Relaxed structures from a DFT study of MoOCl adsorbed on Si-terminated hexagonal MoSi2(10-11)

They can include metastable forms and reference structures, such as a clean host or a free molecule. Learned potentials proposed many of the starting structures, and made any amorphous part.

A slab (ClMo19OSi42), relaxed in rev-vdW-DF2 with the first 27 atoms held:
63
Lattice="10.3614 0 0 -1.1248 10.3002 0 0 0 22.5" pbc="T T F"
Si 4.466 0.665 6
Si 9.451 2.389 6.018
Si 7.545 4.098 6
Si 2.169 5.822 6.018
Si 0.262 7.532 6
Si 5.248 9.255 6.018
Si 1.502 1.751 6.596
Si 4.58 5.184 6.596
Si 7.659 8.617 6.596
Si 7.383 1.099 7.139
Mo 5.476 2.832 7.148
Si 0.1 4.532 7.139
Mo 8.555 6.265 7.148
Si 3.179 7.965 7.139
Mo 1.273 9.699 7.148
Mo 9.818 0.487 7.717
Mo 2.536 3.92 7.717
Mo 5.614 7.354 7.717
Si 3.408 1.566 8.296
Mo 8.417 3.292 8.287
Si 6.487 4.999 8.296
Mo 1.134 6.726 8.287
Si -0.796 8.433 8.296
Mo 4.213 10.159 8.287
Si 0.491 2.657 8.839
Si 3.57 6.09 8.839
Si 6.649 9.524 8.839
Si 1.38 0.37 9.384
Si 6.366 2.096 9.425
Si 4.469 3.802 9.367
Si 9.438 5.524 9.417
Si 7.544 7.241 9.38
Si 2.158 8.987 9.441
Si 8.781 1.481 10.08
Si 1.469 4.914 10.102
Si 4.556 8.358 10.084
Mo 2.345 2.547 10.48
Mo 5.395 5.995 10.499
Mo 8.54 9.42 10.498
Si 4.275 0.83 10.582
Si 7.339 4.261 10.572
Si 0.041 7.659 10.558
Mo 6.735 0.189 11.172
Mo 9.786 3.634 11.179
Mo 2.499 7.067 11.179
Mo 5.263 3.033 11.596
Mo 8.306 6.457 11.629
Mo 1.086 9.97 11.698
Si 0.302 1.303 11.831
Si 3.397 4.682 11.812
Si 6.356 8.098 11.873
Si 7.675 2.448 12.24
Si 0.359 5.858 12.351
Si 3.605 9.512 12.405
Si 8.767 0.073 12.838
Si 3.216 1.817 12.836
Si 1.5 3.525 12.841
Si 6.276 5.116 12.831
Si 4.554 6.845 12.935
Si 8.957 8.434 12.923
O 0.2 8.857 13.357
Mo 2.01 8.011 13.451
Cl 2.539 7.677 15.67

A slab (ClMo19OSi42), relaxed in rev-vdW-DF2 with the first 27 atoms held:
63
Lattice="10.3614 0 0 -1.1248 10.3002 0 0 0 22.5" pbc="T T F"
Si 4.466 0.665 6
Si 9.451 2.389 6.018
Si 7.545 4.098 6
Si 2.169 5.822 6.018
Si 0.262 7.532 6
Si 5.248 9.255 6.018
Si 1.502 1.751 6.596
Si 4.58 5.184 6.596
Si 7.659 8.617 6.596
Si 7.383 1.099 7.139
Mo 5.476 2.832 7.148
Si 0.1 4.532 7.139
Mo 8.555 6.265 7.148
Si 3.179 7.965 7.139
Mo 1.273 9.699 7.148
Mo 9.818 0.487 7.717
Mo 2.536 3.92 7.717
Mo 5.614 7.354 7.717
Si 3.408 1.566 8.296
Mo 8.417 3.292 8.287
Si 6.487 4.999 8.296
Mo 1.134 6.726 8.287
Si -0.796 8.433 8.296
Mo 4.213 10.159 8.287
Si 0.491 2.657 8.839
Si 3.57 6.09 8.839
Si 6.649 9.524 8.839
Si 1.384 0.365 9.388
Si 6.371 2.109 9.429
Si 4.47 3.804 9.37
Si 9.432 5.518 9.422
Si 7.536 7.24 9.383
Si 2.164 8.992 9.44
Si 8.79 1.49 10.079
Si 1.481 4.883 10.066
Si 4.559 8.355 10.081
Mo 2.355 2.532 10.476
Mo 5.374 5.993 10.518
Si 0.016 7.658 10.541
Mo 8.535 9.423 10.504
Si 4.29 0.822 10.568
Si 7.34 4.272 10.592
Mo 6.751 0.197 11.154
Mo 9.8 3.622 11.204
Mo 2.448 7.075 11.198
Mo 5.268 3.043 11.603
Mo 8.302 6.473 11.621
Mo 1.12 9.946 11.694
Si 0.313 1.271 11.812
Si 3.371 4.683 11.83
Si 6.352 8.101 11.868
Si 7.676 2.461 12.254
Si 0.303 5.803 12.332
Si 3.692 9.635 12.464
Si 3.241 1.794 12.818
Si 1.517 3.448 12.824
Si 8.772 0.056 12.853
Si 6.264 5.154 12.865
Si 9.028 8.444 12.931
Si 4.522 6.887 13.019
Mo 2.147 8.011 13.363
O 0.247 8.883 13.379
Cl 0.97 6.183 14.595

A slab (ClMo19OSi42), relaxed in rev-vdW-DF2 with the first 27 atoms held:
63
Lattice="10.3614 0 0 -1.1248 10.3002 0 0 0 22.5" pbc="T T F"
Si 4.466 0.665 6
Si 9.451 2.389 6.018
Si 7.545 4.098 6
Si 2.169 5.822 6.018
Si 0.262 7.532 6
Si 5.248 9.255 6.018
Si 1.502 1.751 6.596
Si 4.58 5.184 6.596
Si 7.659 8.617 6.596
Si 7.383 1.099 7.139
Mo 5.476 2.832 7.148
Si 0.1 4.532 7.139
Mo 8.555 6.265 7.148
Si 3.179 7.965 7.139
Mo 1.273 9.699 7.148
Mo 9.818 0.487 7.717
Mo 2.536 3.92 7.717
Mo 5.614 7.354 7.717
Si 3.408 1.566 8.296
Mo 8.417 3.292 8.287
Si 6.487 4.999 8.296
Mo 1.134 6.726 8.287
Si -0.796 8.433 8.296
Mo 4.213 10.159 8.287
Si 0.491 2.657 8.839
Si 3.57 6.09 8.839
Si 6.649 9.524 8.839
Si 1.376 0.373 9.378
Si 6.367 2.129 9.411
Si 4.471 3.807 9.383
Si 9.451 5.513 9.415
Si 7.551 7.223 9.394
Si 2.145 8.977 9.406
Si 1.488 4.892 10.048
Si 4.512 8.345 10.025
Si 8.768 1.451 10.065
Mo 2.354 2.553 10.48
Mo 5.45 6.014 10.497
Si 4.275 0.842 10.567
Si 7.367 4.252 10.604
Si 0.07 7.657 10.578
Mo 8.471 9.345 10.607
Mo 6.665 0.25 11.086
Mo 2.489 7.049 11.125
Mo 9.806 3.561 11.176
Mo 5.266 3.077 11.633
Mo 1.111 9.925 11.59
Mo 8.381 6.439 11.66
Si 6.336 8.225 11.729
Si 3.302 4.679 11.847
Si 0.286 1.205 11.861
Si 7.678 2.349 12.232
Si 0.443 5.733 12.207
Si 3.508 9.258 12.227
Si 3.248 1.732 12.832
Si 4.408 6.91 12.849
Si 1.481 3.389 12.867
Si 5.917 5.1 12.944
Si -0.545 8.741 12.932
Si 7.481 10.276 12.919
O 7.371 5.803 13.434
Mo 7.733 7.938 13.699
Cl 7.285 7.705 15.936

A slab (ClMo19OSi42), relaxed in rev-vdW-DF2 with the first 27 atoms held:
63
Lattice="10.3614 0 0 -1.1248 10.3002 0 0 0 22.5" pbc="T T F"
Si 4.466 0.665 6
Si 9.451 2.389 6.018
Si 7.545 4.098 6
Si 2.169 5.822 6.018
Si 0.262 7.532 6
Si 5.248 9.255 6.018
Si 1.502 1.751 6.596
Si 4.58 5.184 6.596
Si 7.659 8.617 6.596
Si 7.383 1.099 7.139
Mo 5.476 2.832 7.148
Si 0.1 4.532 7.139
Mo 8.555 6.265 7.148
Si 3.179 7.965 7.139
Mo 1.273 9.699 7.148
Mo 9.818 0.487 7.717
Mo 2.536 3.92 7.717
Mo 5.614 7.354 7.717
Si 3.408 1.566 8.296
Mo 8.417 3.292 8.287
Si 6.487 4.999 8.296
Mo 1.134 6.726 8.287
Si -0.796 8.433 8.296
Mo 4.213 10.159 8.287
Si 0.491 2.657 8.839
Si 3.57 6.09 8.839
Si 6.649 9.524 8.839
Si 1.384 0.368 9.373
Si 6.361 2.094 9.393
Si 4.475 3.816 9.376
Si 9.463 5.529 9.397
Si 7.565 7.221 9.376
Si 2.135 8.957 9.426
Si 8.774 1.475 10.058
Si 1.517 4.901 10.053
Si 4.526 8.341 10.071
Mo 2.338 2.543 10.486
Si 7.367 4.248 10.547
Mo 8.492 9.413 10.501
Si 4.243 0.799 10.553
Mo 5.49 6.009 10.557
Si 0.07 7.687 10.638
Mo 6.675 0.242 11.147
Mo 9.787 3.637 11.164
Mo 2.538 7.045 11.192
Mo 5.238 2.985 11.593
Mo 8.372 6.423 11.649
Si 6.455 8.264 11.63
Mo 1.034 9.907 11.617
Si 0.303 1.286 11.83
Si 3.332 4.644 11.855
Si 7.681 2.423 12.212
Si 0.489 5.744 12.185
Si 3.423 9.335 12.268
Si 8.682 0.091 12.819
Si 3.197 1.691 12.829
Si 1.513 3.429 12.895
Si 6.091 4.787 12.911
Si 4.347 6.958 12.935
Si -0.961 8.927 13.027
O 8.783 7.412 13.495
Mo 6.667 6.918 13.631
Cl 6.827 7.284 15.893

A slab (ClMo19OSi42), relaxed in rev-vdW-DF2 with the first 27 atoms held:
63
Lattice="10.3614 0 0 -1.1248 10.3002 0 0 0 22.5" pbc="T T F"
Si 4.466 0.665 6
Si 9.451 2.389 6.018
Si 7.545 4.098 6
Si 2.169 5.822 6.018
Si 0.262 7.532 6
Si 5.248 9.255 6.018
Si 1.502 1.751 6.596
Si 4.58 5.184 6.596
Si 7.659 8.617 6.596
Si 7.383 1.099 7.139
Mo 5.476 2.832 7.148
Si 0.1 4.532 7.139
Mo 8.555 6.265 7.148
Si 3.179 7.965 7.139
Mo 1.273 9.699 7.148
Mo 9.818 0.487 7.717
Mo 2.536 3.92 7.717
Mo 5.614 7.354 7.717
Si 3.408 1.566 8.296
Mo 8.417 3.292 8.287
Si 6.487 4.999 8.296
Mo 1.134 6.726 8.287
Si -0.796 8.433 8.296
Mo 4.213 10.159 8.287
Si 0.491 2.657 8.839
Si 3.57 6.09 8.839
Si 6.649 9.524 8.839
Si 1.386 0.37 9.384
Si 6.369 2.089 9.42
Si 4.483 3.796 9.356
Si 9.444 5.539 9.436
Si 7.552 7.244 9.359
Si 2.15 8.98 9.421
Si 8.778 1.482 10.083
Si 1.478 4.903 10.083
Si 4.555 8.342 10.072
Mo 2.35 2.562 10.484
Si 7.386 4.258 10.546
Mo 5.408 5.977 10.509
Mo 8.513 9.424 10.461
Si 4.287 0.815 10.598
Si 0.063 7.688 10.622
Mo 2.493 7.054 11.079
Mo 6.721 0.18 11.186
Mo 9.81 3.605 11.222
Mo 5.291 3.023 11.588
Mo 8.307 6.511 11.595
Mo 1.064 9.922 11.63
Si 0.317 1.256 11.834
Si 3.445 4.701 11.774
Si 6.431 8.12 11.822
Si 7.69 2.404 12.236
Si 3.464 9.213 12.255
Si 0.278 5.876 12.36
Si 3.265 1.721 12.808
Si 1.516 3.46 12.83
Si 6.429 5.075 12.757
Si 9.369 8.609 12.822
Si 7.614 10.255 12.81
Si 4.37 6.873 12.862
Mo 2.519 5.534 13.908
O 0.766 6.227 13.964
Cl 3.545 4.891 15.83
